Relaxed surfaces of La3B2Si2Co4Br (I-4m2)

Miller indices refer to the conventional cell with roughly a = 3.7 Å, c = 30.3 Å. A slab's termination, or an adsorbate's site, needn't be the most stable one. Unless it was free, the lattice is the bulk crystal's, which may come from another functional.

A (001) slab (4 B, 2 Br, 8 Co, 6 La and 4 Si atoms), relaxed in PBEsol:
24
Lattice="5.2497 0 0 0 5.2497 0 0 0 30.8706" pbc="T T F"
Br 1.312 1.312 7.952
La 0.032 0.031 10.339
La 2.593 2.594 10.339
Si 5.236 2.639 11.761
Si 2.639 5.236 11.761
Co 1.312 1.312 12.991
Co 3.937 1.312 13.005
Co 1.312 3.937 13.006
Co 3.937 3.937 13.03
B 0.005 0.006 13.743
B 2.62 2.619 13.743
La 2.617 0 15.435
La 0.008 2.625 15.435
B 2.62 2.631 17.127
B 0.005 5.244 17.127
Co 3.937 1.312 17.841
Co 1.312 1.312 17.864
Co 1.312 3.937 17.879
Co 3.937 3.937 17.865
Si 2.639 0.014 19.109
Si 5.236 2.611 19.109
La 2.593 2.655 20.532
La 0.032 5.219 20.532
Br 1.312 3.937 22.918

A (114) slab (10 B, 5 Br, 20 Co, 15 La and 10 Si atoms), relaxed in PBEsol with the first 23 atoms held:
60
Lattice="5.2497 0 0 2.6249 16.11 0 0 0 28.151" pbc="T T F"
Si 2.625 0.909 12.05
Br 1.312 5.061 12.093
Si 2.625 9.214 12.136
La 5.25 2.253 12.513
B 5.25 11.091 12.783
Co 3.937 15.417 12.886
Co 6.562 15.407 12.883
La 2.625 12.689 13.334
Co 3.937 9.96 13.782
Co 6.562 9.97 13.785
B 5.25 14.286 13.885
La 2.625 7.014 14.154
Si 5.25 0.054 14.532
Br 3.937 4.206 14.575
Si 5.25 8.358 14.618
La 2.625 1.398 14.995
B 2.625 10.235 15.265
Co 3.937 14.551 15.364
Co 6.562 14.562 15.368
La 5.25 11.833 15.816
Co 3.937 9.115 16.267
Co 6.562 9.105 16.263
B 2.625 13.431 16.366
La 2.637 14.537 8.361
B 5.262 13.597 8.545
La 2.667 9.603 8.66
Co 4.034 12.098 9.02
Co 6.499 12.103 9.021
B 5.259 15.216 9.194
Br 3.361 6.54 9.25
Si 5.244 1.638 9.501
Si 5.277 10.303 9.558
La 2.6 2.926 9.831
Co 1.355 0.096 10.357
Co 3.905 0.096 10.365
B 2.639 12.016 10.368
La 5.257 13.476 11.193
Co 3.942 10.796 11.296
Co 6.578 10.805 11.303
La 5.229 7.935 11.418
B 2.63 15.183 11.412
La 5.26 6.196 16.759
Si 5.244 15.321 17.038
Si 2.632 7.485 17.111
Br 1.344 3.393 17.295
La 5.223 0.533 17.67
B 5.255 9.307 17.719
Co 3.938 13.663 17.793
Co 6.577 13.676 17.802
La 2.63 10.794 18.643
Co 4.02 8.137 18.658
Co 6.494 8.139 18.66
B 5.265 12.512 18.685
La 2.616 5.468 19.427
Si 2.654 14.293 19.51
Br 3.622 2.061 19.937
Si 5.256 6.778 19.87
Co 4.049 12.72 20.14
Co 6.483 12.735 20.144
La 5.296 15.139 20.285

A (105) slab (8 B, 4 Br, 16 Co, 12 La and 8 Si atoms), relaxed in PBEsol with the first 18 atoms held:
48
Lattice="3.7121 0 0 -1.8561 17.8353 0 0 0 28.9752" pbc="T T F"
B 0 8.655 12.197
Co 1.856 9.29 12.584
La 1.856 6.246 12.903
Co 1.856 3.211 13.227
B 0 3.837 13.608
Br 0 14.681 13.695
La 0 11.565 13.97
Si 1.856 1.176 14.16
Co 0 8.315 14.163
Co 0 2.236 14.806
Si 1.856 9.385 14.815
La 1.856 16.831 15.005
B 0 6.724 15.367
Co 1.856 7.358 15.754
La 1.856 4.314 16.073
Co 1.856 1.28 16.397
B 0 1.905 16.778
Br 0 12.749 16.865
Si 1.856 5.871 7.814
La 0 3.662 8.553
Co 0 6.371 8.842
B 0 10.949 9.187
La 1.856 8.406 9.617
Co 1.856 11.301 9.556
Co 1.856 5.23 10.166
Br 0 16.587 10.339
La 0 13.377 10.458
B 0 5.789 10.646
Si 1.856 3.095 10.951
Co 0 10.3 11.047
La 0 0.888 11.725
Co 0 4.137 11.656
Si 1.856 11.371 11.742
Si 0 17.037 17.235
Co 0 6.39 17.308
La 0 9.627 17.284
Co 0 0.272 17.927
Si 1.856 7.406 18.003
B 0 4.756 18.354
La 1.856 15.113 18.614
Co 1.856 5.308 18.809
La 1.856 2.225 19.403
Co 0 17.169 19.428
B 1.856 17.538 19.81
Co 0 4.244 20.171
Br 0 10.128 20.243
La 0 7.14 20.441
Si 1.856 4.846 21.143

A (101) slab (6 B, 3 Br, 12 Co, 9 La and 6 Si atoms), relaxed in PBEsol with the first 12 atoms held:
36
Lattice="3.7121 0 0 -1.8561 15.3433 0 0 0 26.218" pbc="T T F"
Br 1.856 7.11 11.505
La 0 9.61 11.809
Co 1.856 12.265 12.133
B 0 12.992 12.222
B 1.856 1.004 12.631
Co 0 1.742 12.72
La 1.856 4.386 13.043
Si 1.856 10.797 13.824
Co 0 12.029 13.974
La 1.856 14.445 14.269
Co 1.856 1.507 14.562
Si 0 2.751 14.713
Br 1.856 11.07 5.28
La 0 11.838 7.444
La 1.856 3.153 8.383
Co 1.856 13.384 8.769
B 0 14.184 9.015
B 1.856 0.586 9.196
Co 0 1.506 9.154
Si 1.856 11.404 9.998
Co 0 12.606 10.325
Co 1.856 1.84 10.87
Si 0 3.112 10.886
La 1.856 14.857 10.97
Br 1.856 6.642 15.726
Co 1.856 11.951 15.774
B 0 12.682 15.79
La 0 9.347 15.945
B 1.856 0.432 16.164
Co 0 1.151 16.33
La 1.856 3.486 17.045
Co 0 11.91 17.51
Si 1.856 10.804 17.825
Co 1.856 0.725 18.028
La 1.856 13.949 18.16
Si 0 1.712 18.629

A (211) slab (14 B, 7 Br, 28 Co, 21 La and 14 Si atoms), relaxed in PBEsol with the first 30 atoms held:
84
Lattice="8.3006 0 0 2.4902 15.2532 0 0 0 27.098" pbc="T T F"
Si 6.64 3.941 11.487
Co 2.49 2.69 11.555
La 6.64 0.271 11.687
Co 4.98 13.094 11.819
Si 9.131 11.854 11.887
La 9.131 5.406 12.238
B 0.83 2.004 12.424
Co 4.98 2.746 12.383
Co 7.471 13.15 12.647
B 3.32 13.882 12.608
La 3.32 10.48 12.793
Br 7.471 7.965 12.93
Si 3.32 4.032 13.144
Co 7.471 2.78 13.213
La 3.32 0.361 13.344
Si 5.81 11.944 13.544
Co 9.961 13.184 13.477
La 5.81 5.496 13.896
Co 1.66 2.837 14.041
B 5.81 2.094 14.081
Co 4.15 13.241 14.305
B 8.301 13.972 14.265
La 8.301 10.57 14.451
Br 4.15 8.056 14.588
Si 8.301 4.122 14.802
Co 4.15 2.871 14.87
La 8.301 0.452 15.002
Co 6.64 13.275 15.134
Si 2.49 12.035 15.202
La 2.49 5.587 15.553
Br 2.757 9.487 6.359
La 5.168 10.635 7.586
Si 4.837 3.335 7.973
La 7.628 4.101 8.098
La 5.207 0.13 8.431
Si 7.442 12.153 8.355
Co 0.875 2.321 8.477
Co 3.291 12.993 8.695
La 10.045 11.039 8.775
Br 5.977 8.026 9.018
Co 3.322 2.478 9.209
B 7.5 1.674 9.272
Co 5.817 13.06 9.434
B 9.962 13.794 9.431
Si 1.706 3.882 9.836
La 1.609 0.137 9.93
Co 5.832 2.522 9.892
Si 4.225 11.728 10.24
Co 8.294 13.116 10.19
La 4.24 5.294 10.343
B 4.151 1.842 10.825
Co 8.307 2.653 10.764
La 6.74 10.403 11.002
Co 2.501 13.027 11.031
B 6.622 13.882 11.01
Br 2.537 7.841 11.05
B 2.467 2.137 15.674
Co 6.617 2.982 15.651
Co 9.106 13.284 15.915
B 4.962 14.072 15.894
La 5.053 0.523 16.317
La 4.933 10.827 16.29
Co 0.843 2.928 16.506
Si 4.911 4.136 16.56
Br 9.021 8.107 16.637
Co 3.292 13.435 16.78
Si 7.389 12.248 16.973
B 7.467 2.113 17.181
Co 3.28 2.749 17.352
B 9.905 14.344 17.358
La 7.491 5.345 17.611
Co 5.772 13.665 17.627
Co 5.704 2.644 18.093
La 9.885 11.358 18.225
Si 1.687 3.939 18.349
Co 8.199 13.896 18.259
La 1.421 0.655 18.532
B 4.163 1.498 18.638
Co 7.948 3.059 18.733
Si 4.191 12.65 18.745
B 6.606 15.038 18.674
Co 10.454 13.573 19.018
La 4.418 4.165 19.608
Br 6.014 6.646 19.899

A (103) slab (6 B, 3 Br, 12 Co, 9 La and 6 Si atoms), relaxed in PBEsol with the first 12 atoms held:
36
Lattice="3.7121 0 0 -1.8561 16.2166 0 0 0 25.1371" pbc="T T F"
Si 1.856 7.666 11.306
B 0 13.343 11.406
Br 1.856 3.328 11.697
Co 0 8.832 11.733
Co 1.856 14.041 11.661
La 1.856 0.326 12.576
La 0 5.693 12.561
La 1.856 11.118 12.569
Co 0 13.393 13.4
Co 1.856 8.205 13.48
B 0 8.893 13.731
Si 1.856 14.57 13.831
Si 1.856 9.476 7.744
B 0 14.914 8.015
Br 1.856 4.843 8.114
Co 1.856 15.362 8.311
Co 0 10.305 8.514
La 1.856 1.323 8.678
La 0 7.277 8.789
La 1.856 12.487 8.902
Co 0 14.728 9.965
Co 1.856 9.571 10.085
B 0 10.213 10.389
Si 1.856 15.918 10.433
Si 1.856 6.343 14.747
B 0 12.026 14.761
Co 1.856 12.684 15.071
Co 0 7.547 15.175
La 1.856 9.81 16.261
La 0 14.814 16.278
Br 1.856 2.264 16.474
La 0 4.814 16.605
Co 0 11.961 16.647
Co 1.856 7.077 16.84
B 0 7.49 17.134
Si 1.856 12.766 17.452

A (301) slab (18 B, 9 Br, 36 Co, 27 La and 18 Si atoms), relaxed in PBEsol with the first 40 atoms held:
108
Lattice="3.7121 0 0 -1.8561 45.7296 0 0 0 26.6073" pbc="T T F"
Co 1.856 2.27 11.318
Si 0 3.522 11.369
Br 1.856 7.458 11.529
La 0 9.974 11.631
Co 1.856 12.647 11.74
B 0 13.379 11.77
B 0 16.756 11.907
Co 1.856 17.499 11.937
La 0 20.161 12.045
Si 0 26.613 12.307
Co 1.856 27.854 12.358
La 0 30.286 12.456
Co 1.856 32.706 12.555
Si 0 33.958 12.606
Br 1.856 37.895 12.765
La 0 40.41 12.868
Co 1.856 43.083 12.976
B 0 43.815 13.006
B 1.856 1.463 13.143
Co 0 2.206 13.173
La 1.856 4.867 13.281
Si 1.856 11.319 13.544
Co 0 12.56 13.594
La 1.856 14.992 13.693
Co 0 17.413 13.791
Si 1.856 18.665 13.842
Br 0 22.601 14.002
La 1.856 25.117 14.104
Co 0 27.79 14.213
B 1.856 28.521 14.242
B 1.856 31.899 14.379
Co 0 32.642 14.41
La 1.856 35.303 14.518
Si 1.856 41.756 14.78
Co 0 42.996 14.83
La 1.856 45.428 14.929
Co 1.856 2.119 15.027
Si 0 3.371 15.078
Br 1.856 7.308 15.238
La 0 9.824 15.34
Br 1.856 10.913 5.002
Br 1.856 41.511 6.188
La 0 11.83 7.106
La 0 18.556 7.499
Co 1.856 13.485 8.298
La 0 42.358 8.312
Co 1.856 16.979 8.401
Si 0 27.24 8.367
B 0 14.304 8.473
B 0 16.06 8.513
La 0 30.384 8.531
Si 0 33.511 8.529
La 1.856 3.368 8.791
Co 1.856 28.286 8.847
Co 1.856 32.458 9.001
Co 1.856 43.966 9.549
Co 0 1.813 9.676
Si 1.856 11.614 9.685
B 0 44.807 9.722
B 1.856 0.853 9.772
Co 0 12.84 9.911
Si 1.856 18.716 9.999
La 1.856 25.496 10.022
Co 0 17.444 10.084
Br 0 22.988 10.149
La 1.856 15.134 10.365
La 1.856 34.969 10.381
Co 0 28.065 10.569
B 1.856 28.787 10.667
Co 0 32.634 10.748
B 1.856 31.895 10.804
Si 1.856 42.071 10.91
Co 0 43.304 11.143
La 1.856 45.613 11.594
Co 1.856 12.596 15.366
B 0 13.334 15.379
B 0 16.431 15.443
Co 1.856 17.161 15.585
La 0 30.158 15.78
Co 1.856 27.831 16.05
La 0 19.352 16.214
Si 0 26.589 16.18
Co 1.856 32.436 16.252
Si 0 33.697 16.441
Br 1.856 37.971 16.63
Co 1.856 43.062 16.631
B 0 43.79 16.591
B 1.856 1.171 16.71
Co 0 1.902 16.824
La 0 40.461 16.967
Co 0 12.482 17.074
Si 1.856 11.348 17.312
Co 0 16.719 17.298
La 1.856 4.203 17.374
La 1.856 14.567 17.602
B 1.856 29.178 17.594
Co 0 28.35 17.706
B 1.856 30.931 17.702
Si 1.856 17.69 17.911
Co 0 31.834 17.891
Co 0 43.145 18.364
Co 1.856 1.589 18.551
La 1.856 26.62 18.78
Si 1.856 42.064 18.761
La 1.856 45.212 18.849
La 1.856 33.336 18.916
Si 0 2.6 19.106
Br 0 25.593 20.825

A (104) slab (14 B, 7 Br, 28 Co, 21 La and 14 Si atoms), relaxed in PBEsol with the first 34 atoms held:
84
Lattice="3.7121 0 0 0 33.8876 0 0 0 28.8715" pbc="T T F"
Co 0 11.802 12.161
La 1.856 20.36 12.202
Co 0 28.756 12.165
Si 1.856 12.928 12.71
Br 1.856 0.339 12.767
Si 1.856 4.694 12.825
La 0 25.755 12.767
La 1.856 31.15 13.333
Co 0 5.81 13.369
Co 0 22.764 13.374
B 0 10.33 13.508
B 1.856 23.422 13.695
Co 1.856 10.999 13.834
Co 1.856 27.933 13.829
La 0 2.602 13.871
La 1.856 7.998 14.436
Br 0 16.47 14.436
Si 0 29.059 14.378
Si 0 20.824 14.494
Co 1.856 5.007 15.043
La 0 13.393 15.001
Co 1.856 21.941 15.038
B 1.856 26.461 15.176
B 0 5.665 15.364
Co 0 10.175 15.497
La 1.856 18.733 15.539
Co 0 27.129 15.502
Si 1.856 11.302 16.046
La 0 24.128 16.104
Br 1.856 32.6 16.104
Si 1.856 3.067 16.162
Co 0 4.184 16.706
Co 0 21.137 16.711
La 1.856 29.524 16.669
Si 0 24.931 7.748
B 1.856 30.169 8.639
La 1.856 22.79 8.686
Co 1.856 25.527 8.722
Co 0 30.544 8.973
La 0 27.633 9.3
Br 1.856 2.166 9.362
Si 1.856 6.82 9.46
La 1.856 32.694 9.71
Co 0 24.503 10.142
B 0 12.195 10.23
La 0 4.548 10.29
Co 0 7.575 10.306
Co 1.856 29.644 10.539
Co 1.856 12.588 10.557
B 1.856 25.101 10.566
La 1.856 9.697 10.908
Br 0 18.04 11.029
Si 0 22.446 11.117
Si 0 30.767 11.14
La 0 14.756 11.192
Co 1.856 23.552 11.727
Co 1.856 6.707 11.803
B 1.856 28.114 11.843
B 0 7.318 12.168
B 0 8.671 16.704
B 1.856 21.805 17.02
Co 1.856 9.291 17.081
Co 1.856 26.319 17.135
La 0 1.28 17.694
Si 0 27.404 17.725
Si 0 19.151 17.766
La 1.856 6.294 17.963
Co 1.856 3.425 18.316
Co 1.856 20.304 18.32
B 1.856 24.798 18.341
La 0 11.278 18.503
B 0 3.825 18.646
Co 0 8.393 18.569
Co 0 25.398 18.732
Br 0 14.876 18.978
La 1.856 17.41 19.42
Si 1.856 9.109 19.454
La 0 22.422 19.636
Br 1.856 30.353 19.595
Co 0 19.627 19.925
Co 1.856 24.508 20.206
La 1.856 27.433 20.155
B 1.856 20.003 20.26
Si 0 25.216 21.101

A (102) slab (12 B, 6 Br, 24 Co, 18 La and 12 Si atoms), relaxed in PBEsol with the first 29 atoms held:
72
Lattice="3.7121 0 0 0 31.353 0 0 0 26.9298" pbc="T T F"
Si 0 25.145 11.427
La 1.856 2.755 11.701
Co 1.856 10.686 11.723
Co 1.856 26.351 11.721
B 0 11.397 11.897
Br 0 20.878 12.297
La 0 28.716 12.297
B 0 14.682 12.697
Co 1.856 15.404 12.873
La 1.856 23.324 12.893
Co 1.856 31.07 12.871
Si 0 0.934 13.167
Si 1.856 9.029 13.23
Co 0 10.235 13.524
La 0 17.992 13.504
Co 0 25.923 13.527
B 1.856 26.634 13.7
Br 1.856 4.762 14.1
La 1.856 12.6 14.1
B 1.856 29.919 14.5
La 0 7.208 14.696
Co 0 14.954 14.674
Co 0 30.641 14.677
Si 1.856 16.171 14.971
Si 0 24.266 15.033
La 1.856 1.876 15.307
Co 1.856 9.807 15.33
Co 1.856 25.472 15.327
B 0 10.518 15.503
Si 0 26.917 7.673
Br 0 22.416 8.304
Co 1.856 27.753 8.432
La 0 29.931 8.521
La 1.856 24.752 8.873
B 0 15.599 9.179
La 0 18.234 9.316
Si 0 1.64 9.448
Si 1.856 10.292 9.389
Co 1.856 16.155 9.413
Co 1.856 0.493 9.475
Co 0 11.191 10.046
Co 0 26.96 10.016
La 1.856 13.429 10.288
B 1.856 27.612 10.292
Br 1.856 5.815 10.51
La 0 8.302 10.786
B 1.856 30.685 10.975
Co 0 0.055 11.127
Co 0 15.853 11.118
Si 1.856 17.11 11.42
La 0 27.818 15.917
B 0 13.77 16.197
Co 1.856 14.468 16.421
Co 1.856 30.262 16.444
Si 0 0.16 16.787
Si 1.856 8.116 16.844
Co 0 9.386 17.072
La 1.856 22.965 17.07
Co 0 25.138 17.059
Br 0 20.35 17.19
B 1.856 25.732 17.239
La 0 16.807 17.35
La 1.856 11.841 17.921
B 1.856 28.936 17.889
Co 0 14.017 18.076
Co 0 29.666 18.051
Co 1.856 9.318 18.745
Si 1.856 14.929 18.758
B 0 9.773 18.994
La 0 7.116 19.134
La 1.856 31.105 19.254
Br 1.856 5.073 20.235

A (213) slab (14 B, 7 Br, 28 Co, 21 La and 14 Si atoms), relaxed in PBEsol with the first 35 atoms held:
84
Lattice="8.3006 0 0 -0.8301 15.4329 0 0 0 28.3219" pbc="T T F"
Si 3.32 4.699 12.145
B 0 14.702 12.192
Co 7.471 3.462 12.347
Co 4.15 13.979 12.31
La 3.32 1.071 12.738
La 5.81 6.236 12.735
La 0 11.34 12.742
Br 4.15 8.855 13.148
Co 6.64 14.102 13.131
Co 1.66 3.607 13.165
B 5.81 2.873 13.285
Si 2.49 12.877 13.331
Si 0 4.967 13.784
B 4.98 14.97 13.83
Co 0.83 14.247 13.948
Co 4.15 3.73 13.986
La 0 1.339 14.377
La 2.49 6.504 14.373
La 4.98 11.608 14.38
Co 6.64 3.875 14.803
Br 0.83 9.123 14.786
Co 3.32 14.37 14.769
B 2.49 3.141 14.923
Si 7.471 13.145 14.97
Si 4.98 5.235 15.422
B 1.66 15.238 15.469
Co 0.83 3.998 15.624
Co 5.81 14.515 15.587
La 4.98 1.607 16.015
La 7.471 6.772 16.012
La 1.66 11.876 16.018
Co 3.32 4.143 16.442
Br 5.81 9.391 16.425
Co 0 14.638 16.408
B 7.471 3.409 16.562
Br 5.276 5.439 6.34
La 7.219 3.486 7.446
La 6.391 12.44 8.581
Si 1.606 3.811 8.791
B 7.506 1.247 8.993
La 4.169 5.197 9.102
B 6.655 15.037 9.232
Co 5.973 2.535 9.341
La 1.819 0.48 9.426
Br 2.941 8.038 9.602
Si 0.806 12.488 9.937
Co 5.101 13.927 9.946
B 4.138 2.473 10.038
Co 0.078 2.793 9.989
Si 6.751 4.363 10.42
B 3.269 14.199 10.563
Co 2.503 3.164 10.731
Co 7.52 13.842 10.658
La 0.871 5.963 10.933
La 3.312 11.239 10.855
La 6.554 0.829 11.419
Br 7.547 8.539 11.366
Co 4.998 3.415 11.532
Co 1.658 13.822 11.495
Si 5.855 12.611 11.626
B 0.863 2.525 11.745
Si 4.133 13.44 16.633
Si 1.634 5.532 17.049
B 7.479 0.068 17.066
Co 2.458 14.795 17.177
Co 5.822 4.24 17.27
La 6.555 12.377 17.846
La 1.597 1.939 17.87
Co 0.009 4.378 17.983
Co 4.98 15.007 18.036
B 4.126 3.493 18.058
La 4.081 6.664 18.229
Si 0.8 13.697 18.251
B 4.096 0.534 18.508
Br 2.912 10.168 18.635
Co 2.528 4.435 18.746
Co 7.462 15.099 18.754
Si 6.745 5.432 19.009
Co 4.771 4.54 19.528
Co 1.678 15.324 19.477
La 6.19 2.247 19.619
La 3.223 13.117 19.711
Si 5.881 14.514 20.119
Co 4.771 0.175 20.25

A (116) slab (10 B, 5 Br, 20 Co, 15 La and 10 Si atoms), relaxed in PBEsol with the first 16 atoms held:
60
Lattice="5.2497 0 0 0 17.1459 0 0 0 26.5192" pbc="T T F"
Si 2.625 7.853 11.571
B 2.625 13.825 11.704
B 0 9.617 12.483
Si 0 15.589 12.616
Co 1.312 13.873 13.206
Co 3.937 13.883 13.212
Br 3.937 2.545 13.26
La 2.625 5.385 13.25
Co 1.312 8.363 13.313
Co 3.937 8.354 13.308
La 2.625 11.118 13.26
La 2.625 16.852 13.269
Si 0 6.648 13.903
B 0 12.62 14.036
B 2.625 8.411 14.815
Si 2.625 14.383 14.948
Si 5.192 0.463 7.584
La 2.547 1.634 8.126
La 2.67 8.917 8.141
Br 3.371 5.973 8.226
La 2.626 13.784 8.363
B 0.005 12.816 8.622
Co 1.183 16.116 8.638
Co 4.024 16.079 8.636
Co 1.264 11.316 8.895
Co 4.013 11.306 8.893
Si 0.028 9.463 9.181
B 5.245 14.531 9.328
Si 2.619 16.68 10.222
B 2.637 10.938 10.258
Br 1.317 3.722 10.52
La 5.24 6.767 10.603
La 5.243 0.824 10.723
Co 1.293 15.01 10.892
Co 3.949 15.005 10.894
Co 1.342 9.583 10.976
Co 3.929 9.577 10.967
La 0.004 12.306 11.184
La 0.004 9.93 15.335
Co 1.342 12.654 15.543
Co 1.293 7.227 15.627
Co 3.949 7.231 15.625
Co 3.929 12.66 15.552
La 5.243 4.267 15.796
La 5.24 15.469 15.916
Br 1.317 1.368 15.999
Si 2.619 5.557 16.297
B 2.637 11.298 16.261
B 5.245 7.706 17.191
Si 0.028 12.774 17.338
Co 1.264 10.921 17.624
Co 4.013 10.931 17.626
Co 1.183 6.121 17.881
Co 4.024 6.157 17.883
B 0.005 9.42 17.897
La 2.626 8.452 18.157
Br 3.371 16.264 18.293
La 2.547 3.456 18.393
La 2.67 13.319 18.379
Si 5.192 4.628 18.935

A (114) slab (10 B, 5 Br, 20 Co, 15 La and 10 Si atoms), relaxed in PBEsol with the first 21 atoms held:
60
Lattice="5.2497 0 0 2.6249 16.11 0 0 0 27.7782" pbc="T T F"
La 5.25 13.544 11.963
Co 3.937 10.826 12.414
Co 6.562 10.815 12.41
B 2.625 15.142 12.513
La 5.25 7.869 12.783
Si 2.625 0.909 13.16
Br 1.312 5.061 13.203
Si 2.625 9.214 13.246
La 5.25 2.253 13.624
B 5.25 11.091 13.894
Co 3.937 15.417 13.997
Co 6.562 15.407 13.993
La 2.625 12.689 14.444
Co 3.937 9.96 14.892
Co 6.562 9.97 14.896
B 5.25 14.286 14.995
La 2.625 7.014 15.265
Si 5.25 0.054 15.642
Br 3.937 4.206 15.685
Si 5.25 8.358 15.728
La 2.625 1.398 16.105
Br 6.35 7.366 7.725
La 5.313 10.184 7.673
Si 2.612 2.343 7.882
Si 2.663 11.237 8.209
La 5.219 3.622 8.299
Co 1.386 1.012 9.129
Co 3.869 1.023 9.125
La 2.626 14.507 9.317
B 5.258 12.902 9.355
Co 6.578 11.731 9.947
Co 3.933 11.742 9.965
La 2.61 8.745 10.129
B 5.255 15.958 10.089
Br 4 5.852 10.368
Si 5.258 1.733 10.664
Si 5.245 10.069 10.738
La 2.637 3.045 10.99
Co 1.308 0.127 11.542
Co 3.948 0.139 11.544
B 2.624 11.975 11.475
B 2.629 10.255 16.33
Co 3.947 14.581 16.473
Co 6.573 14.569 16.463
La 5.254 11.872 16.663
Co 3.966 9.258 17.341
Co 6.546 9.253 17.338
B 2.643 13.418 17.43
Si 5.283 15.062 18.215
Si 2.633 7.743 18.317
La 5.256 6.525 18.35
Br 1.008 2.836 18.491
B 5.261 10.064 18.794
Co 4.022 13.299 18.789
Co 6.516 13.286 18.787
La 2.679 16.022 18.895
B 5.262 11.838 19.254
Co 4.116 8.661 19.699
Co 6.406 8.667 19.701
La 2.638 10.921 19.664

A (115) slab (18 B, 9 Br, 36 Co, 27 La and 18 Si atoms), relaxed in PBEsol with the first 44 atoms held:
108
Lattice="5.2497 0 0 2.6249 33.1683 0 0 0 26.9144" pbc="T T F"
Si 5.25 18.402 11.443
Co 3.937 28.337 11.436
Co 6.562 28.347 11.44
La 2.625 25.371 11.587
B 5.25 12.435 11.73
Br 3.937 22.539 11.796
B 5.25 32.643 11.862
La 2.625 19.708 12.005
Si 5.25 26.677 12.15
Co 3.937 16.742 12.157
Co 6.562 16.732 12.152
La 2.625 13.988 12.399
Si 5.25 1.298 12.648
Co 1.312 11.243 12.646
Co 3.937 11.233 12.641
La 2.625 8.268 12.793
B 2.625 28.5 12.936
Br 3.937 5.436 13.002
B 5.25 15.54 13.068
La 2.625 2.604 13.211
Si 5.25 9.573 13.355
Co 3.937 32.797 13.358
Co 6.562 32.807 13.362
La 5.25 30.052 13.604
Co 6.562 27.298 13.847
Si 2.625 17.363 13.853
Co 3.937 27.308 13.851
La 5.25 24.332 13.998
B 2.625 11.397 14.141
Br 6.562 21.501 14.207
B 2.625 31.605 14.273
La 5.25 18.669 14.416
Co 1.312 15.703 14.567
Co 3.937 15.693 14.563
Si 2.625 25.638 14.561
La 5.25 12.949 14.81
Si 2.625 0.26 15.059
Co 1.312 10.194 15.052
Co 3.937 10.205 15.056
La 5.25 7.229 15.203
B 5.25 27.462 15.346
Br 1.312 4.397 15.412
B 2.625 14.501 15.478
La 5.25 1.565 15.621
Si 5.247 3.125 7.537
La 2.675 11.045 7.684
Br 3.636 8.04 7.788
La 2.605 4.403 8.03
Co 1.427 13.441 8.026
Co 3.863 13.428 8.021
Si 5.283 11.821 8.531
Co 1.248 1.688 8.645
Co 4.017 1.681 8.649
B 2.628 30.796 8.589
La 5.253 32.249 8.592
Si 2.637 19.412 8.844
La 5.285 26.902 8.97
Br 6.253 23.888 9.158
Co 3.928 29.576 9.152
Co 6.581 29.569 9.151
La 5.249 20.685 9.406
B 5.257 0.423 9.51
B 2.644 13.527 9.494
La 5.256 15.239 9.665
Si 2.638 27.831 9.694
Co 3.867 17.899 9.856
Co 6.647 17.913 9.864
Si 2.636 2.321 10.218
La 5.226 9.326 10.173
Br 1.358 6.425 10.298
Co 1.317 12.307 10.29
Co 3.954 12.293 10.279
B 5.253 29.589 10.591
La 5.262 3.594 10.656
B 2.629 16.648 10.682
Si 2.622 10.597 10.919
Co 3.93 0.648 10.976
Co 1.328 0.661 10.981
La 2.628 31.133 11.295
La 2.631 29.128 15.671
Si 2.629 8.514 15.761
Co 3.944 31.797 15.764
Co 6.576 31.808 15.774
Si 5.261 16.24 16.306
Co 3.906 26.346 16.301
Co 6.608 26.357 16.305
B 5.254 10.39 16.528
La 2.629 23.438 16.626
B 5.268 30.542 16.624
Co 1.297 14.513 16.907
Co 3.957 14.519 16.907
Br 3.629 20.202 16.859
La 2.659 17.174 17.039
Si 5.263 24.746 17.042
Co 1.255 9.111 17.346
Co 4.011 9.102 17.34
La 2.627 11.777 17.42
B 5.251 13.302 17.502
B 2.636 27.258 17.528
Si 2.657 32.212 17.543
La 2.621 6.309 17.82
Co 3.878 30.372 17.951
Co 6.661 30.382 17.954
Br 3.571 2.945 18.054
Si 5.259 7.598 18.342
B 2.639 28.855 18.291
La 5.301 33.063 18.303
La 5.263 27.903 18.409
